Relaxed structures from a DFT study of Mo on Ru's site at the basal ⟨a⟩ edge dislocation in Ru (P63/mmc)

They can include metastable forms and reference structures, such as a clean host or a free molecule. Learned potentials proposed many of the starting structures, and made any amorphous part.

The defect in the dipole's cell (MoRu743), relaxed in PBEsol with the first 500 atoms held:
744
Lattice="41.8698 0 0 0.0729 25.5336 2.3305 0 0 9.3219" pbc="T T T"
Ru 9.901 5.577 0.554
Ru 4.471 1.298 0.74
Ru 15.733 1.311 0.733
Ru 7.262 1.406 0.698
Ru 10.095 1.443 0.69
Ru 12.938 1.419 0.696
Ru 4.173 5.471 0.749
Ru 16.022 5.474 0.738
Ru 7.103 5.578 0.681
Ru 13.245 5.621 0.669
Ru 21.319 1.009 0.784
Ru 40.768 1.008 0.784
Ru 1.676 1.15 0.764
Ru 18.534 1.159 0.763
Ru 26.981 4.971 0.786
Ru 35.134 4.976 0.785
Ru 24.264 5.072 0.781
Ru 37.849 5.077 0.781
Ru 21.541 5.201 0.775
Ru 40.57 5.202 0.775
Ru 1.43 5.335 0.768
Ru 18.815 5.339 0.767
Ru 8.628 3.496 1.405
Ru 11.547 3.532 1.365
Ru 0.19 3.17 1.537
Ru 20.036 3.173 1.536
Ru 2.963 3.311 1.514
Ru 17.249 3.324 1.504
Ru 5.788 3.47 1.456
Ru 14.428 3.473 1.461
Ru 31.063 7.032 1.546
Ru 25.691 7.139 1.548
Ru 28.376 7.061 1.546
Ru 33.751 7.065 1.547
Ru 36.436 7.144 1.549
Ru 23.187 11.537 1.545
Ru 38.963 11.541 1.546
Ru 22.799 3.031 1.552
Ru 39.3 3.033 1.553
Ru 23.013 7.254 1.551
Ru 39.115 7.257 1.551
Ru 20.35 7.39 1.56
Ru 41.782 7.389 1.557
Ru 2.553 7.53 1.575
Ru 17.712 7.539 1.58
Ru 5.15 7.698 1.622
Ru 15.136 7.723 1.636
Ru 20.576 11.691 1.563
Ru 41.578 11.687 1.561
Ru 2.316 11.837 1.58
Ru 17.971 11.848 1.583
Ru 4.92 11.984 1.602
Ru 15.368 11.998 1.605
Ru 7.533 12.089 1.621
Ru 10.146 12.115 1.636
Ru 12.755 12.094 1.623
Ru 20.738 16.004 1.55
Ru 41.43 16 1.55
Ru 2.19 16.139 1.56
Ru 18.112 16.15 1.561
Ru 4.835 16.262 1.568
Ru 7.493 16.35 1.574
Ru 15.468 16.273 1.569
Ru 10.153 16.38 1.577
Ru 12.812 16.356 1.575
Ru 7.663 7.888 1.708
Ru 12.62 7.874 1.74
Ru 10.159 7.818 1.769
Ru 11.422 5.6 2.842
Ru 8.68 5.588 2.918
Ru 8.665 1.425 3.028
Ru 11.523 1.447 3.008
Ru 14.332 1.374 3.049
Ru 5.598 5.536 3.048
Ru 0.287 1.079 3.105
Ru 19.927 1.083 3.104
Ru 3.072 1.224 3.084
Ru 17.135 1.235 3.081
Ru 5.876 1.366 3.051
Ru 28.34 4.937 3.118
Ru 33.775 4.941 3.117
Ru 25.622 5.018 3.114
Ru 36.492 5.023 3.114
Ru 22.904 5.135 3.109
Ru 39.209 5.138 3.109
Ru 0.062 5.268 3.103
Ru 20.179 5.269 3.102
Ru 2.804 5.402 3.094
Ru 17.424 5.408 3.087
Ru 14.637 5.551 3.055
Ru 28.409 9.181 3.082
Ru 31.069 9.156 3.08
Ru 33.728 9.185 3.083
Ru 25.753 9.265 3.088
Ru 36.386 9.271 3.089
Ru 23.11 9.389 3.096
Ru 39.031 9.393 3.096
Ru 20.483 9.535 3.108
Ru 41.662 9.532 3.106
Ru 2.405 9.682 3.123
Ru 17.877 9.694 3.126
Ru 20.646 13.848 3.094
Ru 41.514 13.845 3.095
Ru 2.259 13.991 3.11
Ru 18.035 14.002 3.112
Ru 4.883 14.128 3.126
Ru 15.413 14.139 3.127
Ru 7.516 14.218 3.138
Ru 12.781 14.225 3.141
Ru 10.149 14.255 3.145
Ru 2.106 18.274 3.105
Ru 18.208 18.285 3.106
Ru 4.784 18.389 3.108
Ru 15.529 18.399 3.109
Ru 7.47 18.469 3.11
Ru 10.157 18.503 3.111
Ru 12.845 18.476 3.11
Ru 1.918 22.499 3.104
Ru 18.419 22.509 3.104
Ru 4.67 22.621 3.091
Ru 15.664 22.633 3.09
Ru 7.418 22.709 3.08
Ru 10.166 22.745 3.076
Ru 12.916 22.717 3.08
Ru 4.992 9.849 3.151
Ru 15.295 9.866 3.158
Ru 7.577 9.971 3.202
Ru 10.145 9.992 3.228
Ru 12.716 9.982 3.209
Ru 10.095 3.496 3.707
Ru 12.965 3.523 3.729
Ru 4.374 3.387 3.818
Ru 15.847 3.402 3.819
Ru 7.219 3.535 3.766
Ru 6.004 24.78 3.836
Ru 14.339 24.794 3.835
Ru 8.776 24.852 3.818
Ru 11.563 24.857 3.816
Ru 24.178 2.965 3.89
Ru 37.924 2.969 3.89
Ru 21.42 3.101 3.875
Ru 40.679 3.101 3.876
Ru 1.574 3.241 3.858
Ru 18.645 3.248 3.851
Ru 29.719 7.038 3.877
Ru 32.407 7.041 3.877
Ru 27.032 7.095 3.877
Ru 35.094 7.098 3.878
Ru 24.351 7.192 3.88
Ru 37.776 7.198 3.88
Ru 21.679 7.32 3.885
Ru 40.451 7.322 3.884
Ru 1.236 7.458 3.894
Ru 19.028 7.463 3.896
Ru 3.858 7.61 3.922
Ru 16.419 7.627 3.931
Ru 24.496 11.463 3.868
Ru 37.652 11.47 3.869
Ru 21.881 11.614 3.884
Ru 40.271 11.614 3.884
Ru 1.012 11.762 3.901
Ru 19.273 11.769 3.903
Ru 3.618 11.914 3.922
Ru 16.671 11.926 3.925
Ru 6.225 12.043 3.942
Ru 14.065 12.057 3.946
Ru 0.873 16.07 3.886
Ru 19.427 16.079 3.886
Ru 3.511 16.205 3.895
Ru 16.792 16.215 3.895
Ru 6.163 16.311 3.901
Ru 14.141 16.321 3.902
Ru 8.823 16.374 3.906
Ru 11.482 16.376 3.906
Ru 0.649 20.329 3.881
Ru 19.677 20.339 3.882
Ru 3.369 20.455 3.876
Ru 16.955 20.466 3.876
Ru 6.086 20.557 3.871
Ru 8.803 20.618 3.868
Ru 11.521 20.618 3.868
Ru 14.239 20.567 3.871
Ru 0.451 24.524 3.873
Ru 19.899 24.53 3.872
Ru 3.228 24.663 3.855
Ru 17.116 24.674 3.852
Ru 6.408 7.809 3.983
Ru 13.884 7.835 4.021
Ru 8.841 12.116 3.961
Ru 11.449 12.112 3.962
Ru 8.9 7.882 4.086
Ru 11.399 7.853 4.086
Ru 10.269 5.571 5.209
Ru 13.051 5.58 5.301
Ru 21.319 1.009 5.445
Ru 40.768 1.008 5.445
Ru 1.677 1.151 5.426
Ru 18.533 1.158 5.423
Ru 4.471 1.296 5.399
Ru 15.732 1.314 5.398
Ru 7.263 1.408 5.362
Ru 10.099 1.441 5.35
Ru 12.938 1.415 5.354
Ru 26.981 4.971 5.446
Ru 35.133 4.976 5.447
Ru 24.264 5.072 5.442
Ru 37.85 5.078 5.442
Ru 21.542 5.2 5.436
Ru 40.57 5.203 5.437
Ru 1.424 5.335 5.429
Ru 18.805 5.34 5.428
Ru 4.2 5.466 5.408
Ru 16.055 5.485 5.403
Ru 6.974 5.611 5.356
Ru 27.08 9.217 5.416
Ru 29.738 9.161 5.411
Ru 32.398 9.161 5.412
Ru 35.058 9.222 5.416
Ru 24.429 9.324 5.422
Ru 37.711 9.328 5.423
Ru 21.794 9.461 5.431
Ru 40.349 9.462 5.431
Ru 1.101 9.605 5.444
Ru 19.177 9.613 5.447
Ru 21.949 13.77 5.415
Ru 40.21 13.77 5.416
Ru 0.951 13.918 5.433
Ru 19.341 13.926 5.434
Ru 3.57 14.062 5.449
Ru 0.77 18.21 5.434
Ru 19.542 18.219 5.433
Ru 3.444 18.335 5.437
Ru 16.87 18.346 5.438
Ru 6.126 18.435 5.439
Ru 14.188 18.442 5.44
Ru 8.813 18.493 5.441
Ru 11.502 18.498 5.441
Ru 0.54 22.431 5.442
Ru 19.799 22.439 5.442
Ru 3.295 22.563 5.428
Ru 17.041 22.574 5.428
Ru 6.044 22.671 5.416
Ru 8.793 22.734 5.408
Ru 11.54 22.739 5.406
Ru 14.29 22.681 5.415
Ru 3.703 9.761 5.466
Ru 16.585 9.782 5.469
Ru 6.28 9.925 5.505
Ru 14.003 9.938 5.516
Ru 16.725 14.076 5.45
Ru 6.198 14.183 5.463
Ru 8.833 14.246 5.474
Ru 14.098 14.19 5.466
Ru 11.465 14.251 5.474
Ru 8.864 9.995 5.552
Ru 11.425 9.997 5.553
Ru 8.654 3.524 6.037
Ru 5.778 3.46 6.131
Ru 11.563 3.492 6.06
Ru 14.411 3.491 6.104
Ru 10.173 24.868 6.145
Ru 22.8 3.03 6.213
Ru 39.301 3.033 6.214
Ru 0.189 3.17 6.199
Ru 20.034 3.174 6.195
Ru 2.968 3.313 6.171
Ru 17.253 3.323 6.17
Ru 31.063 7.032 6.207
Ru 25.691 7.139 6.209
Ru 28.375 7.061 6.207
Ru 33.75 7.065 6.208
Ru 36.436 7.144 6.209
Ru 23.013 7.254 6.212
Ru 39.115 7.258 6.212
Ru 20.35 7.39 6.219
Ru 41.782 7.389 6.219
Ru 2.556 7.528 6.234
Ru 17.717 7.541 6.242
Ru 23.187 11.538 6.206
Ru 38.963 11.541 6.207
Ru 20.576 11.691 6.224
Ru 41.578 11.687 6.222
Ru 2.316 11.837 6.241
Ru 17.971 11.849 6.244
Ru 20.739 16.005 6.21
Ru 41.43 15.999 6.211
Ru 2.19 16.139 6.221
Ru 18.112 16.15 6.222
Ru 4.835 16.262 6.229
Ru 7.493 16.349 6.235
Ru 15.468 16.273 6.23
Ru 10.152 16.38 6.238
Ru 12.812 16.356 6.235
Ru 2.01 20.394 6.209
Ru 18.316 20.404 6.209
Ru 4.727 20.509 6.204
Ru 15.597 20.52 6.204
Ru 7.445 20.594 6.2
Ru 10.162 20.626 6.198
Ru 12.879 20.6 6.2
Ru 21.291 24.456 6.213
Ru 40.931 24.453 6.213
Ru 1.84 24.595 6.194
Ru 18.507 24.604 6.193
Ru 4.617 24.726 6.174
Ru 15.727 24.736 6.174
Ru 7.388 24.823 6.159
Ru 12.949 24.831 6.153
Ru 5.148 7.696 6.282
Ru 15.139 7.734 6.302
Ru 4.92 11.984 6.263
Ru 15.369 11.998 6.266
Ru 7.533 12.088 6.28
Ru 10.145 12.115 6.297
Ru 12.755 12.094 6.286
Ru 10.139 7.82 6.431
Ru 7.669 7.877 6.381
Ru 12.633 7.89 6.387
Ru 8.727 5.606 7.514
Ru 11.46 5.591 7.553
Ru 3.073 1.223 7.745
Ru 17.135 1.237 7.741
Ru 5.872 1.363 7.715
Ru 8.673 1.441 7.674
Ru 11.529 1.432 7.689
Ru 14.325 1.382 7.705
Ru 5.578 5.539 7.727
Ru 14.614 5.551 7.693
Ru 28.409 9.181 7.743
Ru 31.068 9.156 7.74
Ru 33.728 9.184 7.744
Ru 25.753 9.266 7.749
Ru 7.418 22.709 7.742
Ru 10.167 22.744 7.737
Ru 12.915 22.716 7.74
Ru 0.286 1.079 7.766
Ru 19.926 1.083 7.765
Ru 28.34 4.937 7.779
Ru 33.775 4.941 7.779
Ru 25.622 5.018 7.775
Ru 36.492 5.023 7.775
Ru 22.904 5.135 7.77
Ru 39.209 5.138 7.77
Ru 0.06 5.268 7.764
Ru 20.178 5.269 7.763
Ru 2.807 5.401 7.752
Ru 17.427 5.41 7.752
Ru 36.386 9.271 7.75
Ru 23.109 9.389 7.757
Ru 39.031 9.393 7.757
Ru 20.483 9.535 7.768
Ru 41.662 9.532 7.768
Ru 2.405 9.682 7.783
Ru 17.878 9.694 7.788
Ru 4.992 9.846 7.812
Ru 15.296 9.871 7.82
Ru 20.646 13.849 7.755
Ru 41.515 13.844 7.756
Ru 2.259 13.991 7.771
Ru 18.035 14.002 7.772
Ru 4.883 14.127 7.786
Ru 15.413 14.14 7.789
Ru 7.516 14.219 7.8
Ru 12.781 14.225 7.801
Ru 10.149 14.255 7.806
Ru 2.105 18.275 7.767
Ru 18.207 18.285 7.767
Ru 4.785 18.389 7.769
Ru 15.53 18.399 7.77
Ru 7.469 18.47 7.771
Ru 10.158 18.503 7.772
Ru 12.845 18.476 7.771
Ru 1.919 22.499 7.765
Ru 18.419 22.508 7.765
Ru 4.671 22.622 7.751
Ru 15.664 22.633 7.752
Ru 7.572 9.978 7.861
Ru 10.147 9.992 7.889
Ru 12.711 9.979 7.872
Ru 7.233 3.523 8.403
Ru 10.09 3.501 8.373
Ru 12.978 3.547 8.415
Ru 21.419 3.101 8.536
Ru 40.678 3.101 8.538
Ru 1.576 3.241 8.517
Ru 18.647 3.249 8.515
Ru 4.365 3.387 8.488
Ru 15.836 3.402 8.469
Ru 29.719 7.039 8.538
Ru 32.407 7.04 8.538
Ru 27.032 7.094 8.539
Ru 35.094 7.1 8.539
Ru 24.351 7.193 8.541
Ru 37.776 7.197 8.541
Ru 21.679 7.32 8.545
Ru 40.451 7.322 8.545
Ru 24.496 11.464 8.529
Ru 37.652 11.469 8.53
Ru 21.881 11.613 8.545
Ru 40.271 11.614 8.545
Ru 0.873 16.071 8.547
Ru 19.428 16.078 8.547
Ru 0.649 20.33 8.542
Ru 19.678 20.338 8.543
Ru 3.37 20.455 8.537
Ru 16.956 20.466 8.537
Ru 6.086 20.557 8.532
Ru 8.803 20.615 8.529
Ru 11.521 20.622 8.529
Ru 14.238 20.566 8.532
Ru 0.45 24.524 8.534
Ru 19.899 24.531 8.533
Ru 3.229 24.663 8.515
Ru 17.116 24.675 8.513
Ru 6.003 24.781 8.498
Ru 8.778 24.85 8.479
Ru 14.338 24.793 8.495
Ru 11.565 24.858 8.479
Ru 24.178 2.964 8.551
Ru 37.923 2.969 8.551
Ru 1.237 7.458 8.554
Ru 19.03 7.463 8.559
Ru 3.858 7.607 8.583
Ru 16.42 7.631 8.595
Ru 1.012 11.762 8.562
Ru 19.273 11.769 8.564
Ru 3.618 11.912 8.583
Ru 16.671 11.928 8.587
Ru 6.224 12.047 8.604
Ru 8.841 12.112 8.62
Ru 11.449 12.118 8.625
Ru 14.064 12.053 8.607
Ru 3.511 16.204 8.556
Ru 16.792 16.216 8.557
Ru 6.163 16.312 8.562
Ru 14.141 16.32 8.564
Ru 8.823 16.373 8.567
Ru 11.483 16.377 8.567
Ru 6.411 7.811 8.66
Ru 13.888 7.837 8.66
Ru 8.905 7.877 8.739
Ru 11.405 7.865 8.753
Ru 27.08 9.218 10.076
Ru 29.738 9.159 10.072
Ru 32.398 9.162 10.073
Ru 35.058 9.221 10.077
Ru 24.429 9.323 10.083
Ru 37.71 9.328 10.084
Ru 21.794 9.461 10.093
Ru 40.349 9.461 10.092
Ru 1.102 9.605 10.105
Ru 19.177 9.613 10.107
Ru 3.701 9.763 10.126
Ru 16.581 9.779 10.133
Ru 21.949 13.771 10.076
Ru 40.21 13.77 10.077
Ru 0.951 13.918 10.094
Ru 19.341 13.926 10.095
Ru 3.57 14.063 10.11
Ru 16.725 14.075 10.112
Ru 6.198 14.181 10.124
Ru 8.833 14.248 10.134
Ru 11.465 14.249 10.136
Ru 14.098 14.192 10.126
Ru 0.77 18.21 10.094
Ru 19.542 18.219 10.095
Ru 3.444 18.335 10.098
Ru 16.87 18.346 10.099
Ru 6.126 18.434 10.101
Ru 14.188 18.444 10.101
Ru 8.813 18.495 10.102
Ru 11.502 18.497 10.102
Ru 0.54 22.431 10.102
Ru 19.8 22.439 10.104
Ru 3.295 22.563 10.089
Ru 17.041 22.575 10.089
Ru 6.044 22.671 10.077
Ru 8.793 22.735 10.068
Ru 11.541 22.739 10.069
Ru 14.289 22.68 10.076
Ru 6.283 9.923 10.167
Ru 14.004 9.938 10.177
Ru 8.863 10.001 10.21
Ru 11.424 9.991 10.218
Ru 4.617 24.724 10.837
Ru 15.725 24.739 10.833
Ru 7.392 24.823 10.816
Ru 12.953 24.833 10.817
Ru 10.167 24.869 10.807
Ru 2.01 20.394 10.87
Ru 18.316 20.404 10.87
Ru 4.728 20.509 10.865
Ru 15.597 20.52 10.865
Ru 7.445 20.593 10.861
Ru 10.162 20.626 10.859
Ru 12.88 20.6 10.861
Ru 21.292 24.456 10.874
Ru 40.932 24.453 10.874
Ru 1.84 24.595 10.855
Ru 18.506 24.604 10.854
Ru 26.883 0.743 0.818
Ru 29.656 0.661 0.827
Ru 32.441 0.67 0.826
Ru 35.216 0.754 0.815
Ru 24.101 0.868 0.801
Ru 37.993 0.874 0.8
Ru 29.699 4.91 0.787
Ru 32.415 4.916 0.787
Ru 31.075 15.523 1.447
Ru 28.438 11.309 1.52
Ru 31.072 11.276 1.516
Ru 33.707 11.312 1.522
Ru 25.808 11.4 1.531
Ru 36.339 11.408 1.533
Ru 28.509 15.552 1.463
Ru 33.648 15.553 1.476
Ru 25.93 15.677 1.508
Ru 36.223 15.697 1.513
Ru 23.344 15.847 1.535
Ru 38.815 15.852 1.538
Ru 28.306 2.815 1.574
Ru 31.051 2.78 1.575
Ru 33.799 2.822 1.571
Ru 25.556 2.905 1.564
Ru 36.548 2.912 1.564
Ru 31.074 17.721 2.886
Ru 28.463 13.439 3.042
Ru 31.077 13.404 3.03
Ru 33.69 13.443 3.046
Ru 28.601 17.635 2.976
Ru 33.546 17.653 2.987
Ru 26.091 17.821 3.023
Ru 36.066 17.848 3.041
Ru 33.831 0.707 3.149
Ru 25.492 0.801 3.14
Ru 36.604 0.81 3.138
Ru 22.71 0.937 3.123
Ru 39.381 0.94 3.122
Ru 31.057 4.906 3.117
Ru 25.851 13.538 3.056
Ru 36.302 13.55 3.058
Ru 23.251 13.693 3.076
Ru 38.904 13.697 3.079
Ru 23.502 18 3.08
Ru 38.667 18.005 3.087
Ru 20.871 18.148 3.101
Ru 41.309 18.142 3.101
Ru 23.953 22.22 3.139
Ru 38.264 22.223 3.139
Ru 21.181 22.367 3.121
Ru 41.033 22.363 3.118
Ru 28.275 0.696 3.154
Ru 31.047 0.657 3.16
Ru 29.647 21.976 3.224
Ru 32.597 21.958 3.235
Ru 26.787 22.071 3.204
Ru 35.458 22.089 3.182
Ru 29.755 11.281 3.847
Ru 32.389 11.285 3.848
Ru 29.8 15.523 3.779
Ru 32.355 15.527 3.782
Ru 27.214 15.592 3.814
Ru 34.941 15.608 3.826
Ru 29.679 2.789 3.906
Ru 32.425 2.795 3.905
Ru 26.932 2.854 3.898
Ru 35.173 2.863 3.898
Ru 27.122 11.344 3.855
Ru 35.024 11.349 3.858
Ru 24.638 15.763 3.855
Ru 37.517 15.777 3.858
Ru 22.045 15.927 3.874
Ru 40.119 15.927 3.876
Ru 25.141 20.057 3.902
Ru 37.048 20.068 3.903
Ru 22.408 20.201 3.89
Ru 39.8 20.198 3.889
Ru 31.122 24.072 3.944
Ru 33.953 24.118 3.942
Ru 25.478 24.232 3.914
Ru 36.757 24.245 3.913
Ru 22.683 24.383 3.892
Ru 39.545 24.384 3.89
Ru 28.061 19.94 4
Ru 34.26 19.933 3.973
Ru 28.292 24.104 3.955
Mo 31.023 19.948 4.078
Ru 29.817 17.624 5.275
Ru 32.313 17.612 5.275
Ru 27.336 17.701 5.311
Ru 34.806 17.731 5.344
Ru 29.699 4.914 5.448
Ru 32.416 4.914 5.448
Ru 29.769 13.412 5.364
Ru 32.382 13.411 5.365
Ru 27.153 13.478 5.38
Ru 34.998 13.49 5.383
Ru 24.55 13.613 5.396
Ru 37.603 13.621 5.399
Ru 24.802 17.918 5.397
Ru 37.362 17.928 5.404
Ru 22.192 18.077 5.424
Ru 39.984 18.074 5.426
Ru 26.88 0.742 5.474
Ru 29.663 0.667 5.491
Ru 32.437 0.673 5.491
Ru 35.219 0.758 5.473
Ru 24.102 0.866 5.462
Ru 37.993 0.873 5.461
Ru 34.021 22 5.54
Ru 25.357 22.142 5.486
Ru 36.865 22.153 5.487
Ru 22.569 22.293 5.463
Ru 39.65 22.293 5.458
Ru 28.254 21.981 5.577
Ru 31.144 22.029 5.58
Ru 28.5 15.542 6.126
Ru 31.076 15.517 6.111
Ru 33.647 15.553 6.135
Ru 28.305 2.814 6.234
Ru 31.052 2.785 6.237
Ru 33.799 2.822 6.234
Ru 25.556 2.905 6.225
Ru 36.549 2.913 6.224
Ru 28.438 11.308 6.181
Ru 31.072 11.277 6.178
Ru 33.708 11.313 6.183
Ru 25.807 11.399 6.193
Ru 36.34 11.406 6.195
Ru 25.923 15.673 6.173
Ru 36.23 15.689 6.178
Ru 23.345 15.847 6.196
Ru 38.815 15.852 6.198
Ru 23.788 20.133 6.229
Ru 38.422 20.133 6.224
Ru 21.034 20.27 6.216
Ru 41.163 20.263 6.216
Ru 24.08 24.308 6.233
Ru 38.153 24.315 6.231
Ru 26.53 19.978 6.257
Ru 35.67 19.995 6.256
Ru 29.695 24.073 6.292
Ru 32.56 24.105 6.273
Ru 26.89 24.156 6.254
Ru 35.354 24.173 6.253
Ru 29.859 19.905 6.446
Ru 32.592 19.945 6.352
Ru 28.599 17.663 7.582
Ru 31.048 17.688 7.576
Ru 33.548 17.653 7.612
Ru 28.462 13.438 7.704
Ru 31.075 13.412 7.696
Ru 33.69 13.439 7.706
Ru 25.852 13.544 7.72
Ru 36.3 13.554 7.722
Ru 23.251 13.691 7.737
Ru 38.905 13.696 7.739
Ru 26.085 17.827 7.705
Ru 36.064 17.849 7.717
Ru 23.507 18.001 7.744
Ru 38.666 18.003 7.747
Ru 28.269 0.696 7.813
Ru 31.051 0.658 7.821
Ru 33.827 0.708 7.815
Ru 25.493 0.801 7.801
Ru 36.605 0.813 7.797
Ru 22.709 0.938 7.784
Ru 39.381 0.94 7.783
Ru 31.057 4.909 7.779
Ru 20.87 18.148 7.759
Ru 41.309 18.142 7.761
Ru 26.767 22.068 7.833
Ru 35.458 22.076 7.838
Ru 23.96 22.22 7.809
Ru 38.264 22.226 7.8
Ru 21.178 22.367 7.78
Ru 41.033 22.362 7.779
Ru 29.673 21.981 7.932
Ru 32.61 22.029 7.895
Ru 29.79 15.531 8.437
Ru 32.362 15.524 8.448
Ru 27.122 11.345 8.517
Ru 29.755 11.284 8.508
Ru 32.389 11.284 8.509
Ru 35.024 11.354 8.519
Ru 27.216 15.606 8.481
Ru 34.935 15.622 8.489
Ru 24.64 15.764 8.515
Ru 37.518 15.774 8.52
Ru 22.044 15.928 8.535
Ru 40.119 15.927 8.536
Ru 39.796 20.197 8.549
Ru 29.679 2.789 8.565
Ru 32.424 2.793 8.565
Ru 26.932 2.854 8.56
Ru 35.173 2.862 8.559
Ru 27.926 19.923 8.624
Ru 34.173 19.969 8.615
Ru 25.171 20.068 8.576
Ru 37.062 20.068 8.569
Ru 22.397 20.2 8.55
Ru 28.283 24.118 8.598
Ru 31.124 24.052 8.631
Ru 33.964 24.137 8.598
Ru 25.481 24.232 8.575
Ru 36.756 24.244 8.569
Ru 22.681 24.383 8.552
Ru 39.546 24.385 8.552
Ru 31.367 19.932 8.733
Ru 29.845 17.648 9.902
Ru 32.286 17.652 9.916
Ru 29.771 13.412 10.025
Ru 32.381 13.418 10.029
Ru 27.156 13.482 10.04
Ru 34.997 13.489 10.042
Ru 27.341 17.716 10.011
Ru 34.799 17.749 10.012
Ru 24.551 13.614 10.058
Ru 37.602 13.624 10.061
Ru 24.808 17.917 10.054
Ru 37.356 17.933 10.064
Ru 22.19 18.075 10.082
Ru 39.984 18.073 10.087
Ru 36.868 22.154 10.148
Ru 22.564 22.295 10.119
Ru 39.651 22.295 10.118
Ru 28.203 22.018 10.188
Ru 34.038 22.045 10.199
Ru 25.368 22.143 10.162
Ru 31.137 21.941 10.276
Ru 26.623 20.014 10.936
Ru 35.63 20.018 10.905
Ru 23.762 20.13 10.887
Ru 38.439 20.132 10.887
Ru 21.04 20.27 10.877
Ru 41.161 20.263 10.876
Ru 29.708 24.081 10.933
Ru 32.533 24.075 10.942
Ru 26.884 24.164 10.924
Ru 35.361 24.184 10.918
Ru 24.078 24.308 10.892
Ru 38.153 24.315 10.891
Ru 29.372 19.879 11.009
Ru 32.89 19.878 11.006
